Relaxed surfaces of BiLiF6 (R-3)

Miller indices refer to the conventional cell with roughly a = 5.2 Å, c = 13.8 Å. A slab's termination, or an adsorbate's site, needn't be the most stable one. Unless it was free, the lattice is the bulk crystal's, which may come from another functional.

A (01-12) slab (3 Bi, 18 F and 3 Li atoms), relaxed in r2SCAN+rVV10:
24
Lattice="5.1234 0 0 0 5.506 0 0 0 25.6605" pbc="T T F"
F 0.634 0.501 7.23
F 4.089 2.366 8.58
F 3.442 5.109 8.621
Bi 5.082 0.683 9.067
Li 2.581 3.455 9.234
F 1.568 1.795 9.558
F 0.919 4.497 9.6
F 4.419 0.875 10.953
F 3.318 3.644 10.99
F 1.641 0.05 12.287
F 0.939 2.81 12.299
Li 0 1.108 12.83
Bi 2.562 3.861 12.83
F 3.482 2.166 13.373
F 4.184 4.912 13.362
F 0.705 1.341 14.707
F 1.805 4.078 14.671
F 3.556 0.421 16.102
F 4.205 3.225 16.061
Li 2.543 4.267 16.427
Bi 0.041 1.533 16.594
F 1.681 2.613 17.04
F 1.034 5.355 17.081
F 4.489 1.715 18.431

A (2-1-16) slab (7 Bi, 42 F and 7 Li atoms), relaxed in r2SCAN+rVV10:
56
Lattice="7.521 0 0 -3.4901 8.1588 0 0 0 27.7394" pbc="T T F"
F 0.52 3.535 7.257
F -0.255 6.3 7.38
F 5.578 4.348 8.482
Bi 0.026 4.832 8.656
F 1.978 5.356 8.903
F 4.209 0.202 9.048
Li 3.752 4.621 8.967
F 3.204 2.848 9.118
F 0.283 3.341 9.999
F 1.643 0.81 10.233
F -0.497 6.009 10.205
Bi 3.556 1.395 10.467
Li -0.184 1.53 10.573
F 5.431 2.108 10.694
F 4.181 5.149 10.729
F 3.216 7.782 10.827
F 2.943 2.664 11.901
F 1.672 5.646 11.926
F 0.383 8.15 11.869
Li -0.229 6.275 12.125
Bi 3.525 6.348 12.2
F 0.131 1.746 12.444
F -2.114 6.989 12.441
F -0.869 4.412 12.504
F 3.86 4.871 13.512
F 5.111 2.309 13.627
F 2.871 7.582 13.634
Bi -0.541 2.986 13.87
Li 3.22 2.986 13.87
F 1.329 3.663 14.112
F 0.078 6.549 14.105
F 2.58 1.101 14.228
F -0.212 1.56 15.235
F -1.212 4.226 15.296
F -2.458 7.141 15.299
Bi -0.576 7.783 15.539
Li 3.178 7.856 15.614
F 4.767 0.326 15.813
F 3.497 3.308 15.839
F 2.567 5.981 15.87
F -0.267 6.349 16.912
F 2.259 0.823 17.011
F 1.008 3.864 17.046
Li -0.898 4.442 17.167
Bi 2.883 4.577 17.272
F 4.796 5.162 17.507
F 3.447 8.121 17.534
F 6.157 2.631 17.741
F 3.236 3.124 18.622
F 2.231 5.769 18.691
F 4.462 0.616 18.837
Li 2.688 1.351 18.772
Bi 6.413 1.14 19.084
F 0.861 1.624 19.257
F 3.205 7.831 20.36
F 5.919 2.437 20.483

A (11-26) slab (7 Bi, 42 F and 7 Li atoms), relaxed in r2SCAN+rVV10:
56
Lattice="7.521 0 0 -3.4901 8.1588 0 0 0 28.6541" pbc="T T F"
F 1.214 4.11 7.231
F 0.442 1.858 8.865
F -0.987 4.299 9.016
F -2.166 7.241 8.983
Bi 0.965 3.74 9.145
F 2.931 3.234 9.298
Li 4.761 3.766 9.517
F 1.497 5.642 9.562
F 5.38 2.413 10.692
F 4.389 5.199 10.653
F 3.135 7.718 10.726
Bi -2.48 7.093 10.915
Li 1.332 6.918 11.006
F 0.727 3.483 11.133
F -0.584 6.45 11.159
F 1.647 0.802 11.285
F 4.447 0.307 12.249
F 3.225 2.872 12.402
F 1.992 5.768 12.377
Li 1.315 2.251 12.563
Bi 5.081 2.165 12.664
F -0.554 1.525 12.869
F -2.774 6.798 12.879
F 5.71 4.038 13.004
F 1.993 1.009 14.042
F 1.006 3.646 13.973
F -0.252 6.181 14.07
Li -2.138 5.52 14.327
Bi 1.622 5.52 14.327
F 4.742 1.872 14.612
F 3.496 4.858 14.584
F 2.239 7.394 14.681
F -2.465 7.001 15.65
F -0.233 1.356 15.786
F -1.502 4.242 15.775
Bi 1.653 0.716 15.99
Li 5.42 0.63 16.092
F 3.51 0.009 16.252
F 1.253 5.272 16.277
F 2.288 2.574 16.405
F 5.088 2.079 17.369
F 3.829 4.59 17.495
F 2.518 7.556 17.521
Li 1.912 4.122 17.648
Bi 5.725 3.947 17.739
F 0.11 3.322 17.928
F 1.355 0.468 17.962
F -1.144 5.841 18.001
F 1.748 5.398 19.092
Li -1.517 7.274 19.137
F 0.313 7.806 19.356
Bi 2.279 7.3 19.509
F 4.232 6.741 19.638
F 5.41 3.799 19.671
F 6.293 1.023 19.789
F 2.03 6.93 21.423

A (02-21) slab (10 Bi, 60 F and 10 Li atoms), relaxed in r2SCAN+rVV10:
80
Lattice="9.7476 0 0 2.6929 9.8866 0 0 0 25.4789" pbc="T T F"
F 3.549 0.901 6.883
F 4.686 5.78 6.872
F 6.213 1.9 7.164
F 7.433 6.738 7.196
Bi 4.738 1.423 8.365
F 4.002 3.308 8.403
Bi 5.895 6.151 8.375
Li 8.479 7.663 8.424
F 5.348 8.095 8.386
F 6.653 4.342 8.537
F 8.176 9.424 8.515
F 8.638 2.19 8.952
F 10.134 7.144 8.969
F 1.469 3.278 9.422
F 2.898 8.173 9.477
F 3.244 0.829 9.6
Li 4.505 9.389 9.592
Li 3.036 4.368 9.673
F 4.456 5.752 9.723
F 7.251 6.751 9.816
F 5.817 1.837 10.017
F 8.998 4.556 10.541
F 10.382 9.483 10.498
F 0.676 0.782 10.577
Bi 9.673 2.658 10.554
F 1.993 5.727 10.696
Bi 11.127 7.631 10.657
F 5.115 8.442 11.143
F 3.725 3.461 11.187
F 6.375 4.537 11.532
F 7.736 9.465 11.548
Li 6.577 0.901 11.553
Li 7.956 5.787 11.625
F 9.506 7.116 11.712
F 8.16 2.097 11.759
F 1.022 3.065 12.184
F 2.44 8.09 12.285
F 2.825 0.916 12.713
Bi 4.874 3.983 12.739
F 4.162 5.855 12.673
Bi 6.22 8.926 12.739
F 5.586 2.11 12.805
F 6.922 7.049 12.766
F 10 9.762 13.194
F 8.726 4.9 13.294
F 11.335 5.868 13.72
F 0.241 0.849 13.767
Li 1.792 2.179 13.854
F 3.372 3.428 13.947
Li 3.17 7.065 13.926
F 4.704 8.387 13.93
F 6.023 4.504 14.292
F 7.325 9.41 14.336
Bi 8.368 0.334 14.822
F 7.754 2.238 14.783
F 10.497 3.409 14.938
Bi 9.823 5.307 14.925
F 9.071 7.183 14.902
F 11.806 8.369 14.981
F 3.931 6.128 15.461
F 2.496 1.214 15.663
F 5.292 2.213 15.755
Li 6.712 3.597 15.806
F 6.503 7.136 15.879
Li 7.935 8.463 15.887
F 9.542 9.678 16.002
F 8.278 4.687 16.057
F 9.361 0.821 16.51
F 10.857 5.775 16.527
F 3.095 3.623 16.942
F 4.265 8.427 16.964
Li 1.268 0.302 17.055
Bi 3.853 1.814 17.104
F 5.746 4.657 17.076
Bi 5.01 6.542 17.114
F 7.093 9.757 17.093
F 2.314 1.228 18.283
F 3.535 6.065 18.315
F 5.062 2.185 18.607
F 6.198 7.064 18.596

A (0001) slab (6 Bi, 36 F and 6 Li atoms), relaxed in r2SCAN+rVV10:
48
Lattice="5.1234 0 0 0 8.8739 0 0 0 28.3919" pbc="T T F"
Li 0.032 8.843 7.985
F 3.422 0.22 8.407
F 0.977 1.448 8.437
F 3.509 5.856 8.414
F 0.76 7.276 8.413
F 3.372 2.985 8.468
F 0.878 4.423 8.495
Bi 2.599 1.616 9.644
Bi 5.098 5.794 9.586
F 1.863 0.084 10.699
F 4.225 7.237 10.701
F 4.258 1.579 10.771
F 1.649 2.911 10.828
F 4.348 4.386 10.819
F 1.596 6.014 10.754
Li 2.579 7.377 11.837
Li 5.11 2.971 11.96
F 3.272 5.899 13.025
F 0.949 7.551 13.028
F 3.504 8.745 13.021
F 0.716 1.5 13.073
F 3.465 3.049 13.064
F 0.908 4.324 13.071
Bi 0 0 14.196
Bi 2.562 4.437 14.196
F 4.216 4.55 15.321
F 1.658 5.825 15.328
F 4.408 7.374 15.319
F 1.62 0.129 15.371
F 4.174 1.323 15.363
F 1.852 2.975 15.367
Li 0.014 5.902 16.432
Li 2.544 1.497 16.554
F 3.527 2.86 17.638
F 0.775 4.488 17.573
F 3.475 5.963 17.564
F 0.865 7.295 17.621
F 0.898 1.637 17.691
F 3.261 8.79 17.693
Bi 2.525 7.257 18.748
Bi 0.026 3.08 18.806
F 4.245 4.451 19.897
F 1.751 5.889 19.924
F 4.364 1.598 19.979
F 1.614 3.018 19.978
F 4.147 7.426 19.954
F 1.701 8.654 19.985
Li 5.091 0.031 20.407

A (01-12) slab (5 Bi, 30 F and 5 Li atoms), relaxed in r2SCAN+rVV10 with the first 14 atoms held:
40
Lattice="5.1234 0 0 0 5.506 0 0 0 33.1451" pbc="T T F"
F 3.495 2.179 13.33
F 4.176 4.909 13.325
F 0.681 1.297 14.715
F 1.881 4.041 14.688
F 3.509 0.429 16.078
F 4.19 3.159 16.073
Bi 0 1.477 16.573
Li 2.562 4.23 16.573
F 1.614 2.525 17.068
F 0.933 5.302 17.072
F 4.442 1.657 18.43
F 3.243 4.42 18.457
F 1.629 0.775 19.815
F 0.948 3.552 19.82
F 0.606 0.521 7.213
F 4.057 2.383 8.561
F 3.41 5.128 8.599
Bi 5.051 0.701 9.049
Li 2.547 3.473 9.212
F 1.535 1.813 9.544
F 0.886 4.513 9.583
F 4.392 0.891 10.935
F 3.279 3.662 10.964
F 1.618 0.056 12.297
F 0.92 2.814 12.307
Li 5.107 1.108 12.814
Bi 2.548 3.865 12.816
Li 0.016 1.847 20.331
Bi 2.575 4.596 20.329
F 4.203 0.141 20.838
F 3.506 2.899 20.848
F 0.731 2.064 22.21
F 1.844 4.799 22.181
F 3.588 1.142 23.601
F 4.238 3.947 23.562
Li 2.577 4.988 23.933
Bi 0.073 2.254 24.096
F 1.713 3.333 24.546
F 1.066 0.571 24.584
F 4.517 2.434 25.932
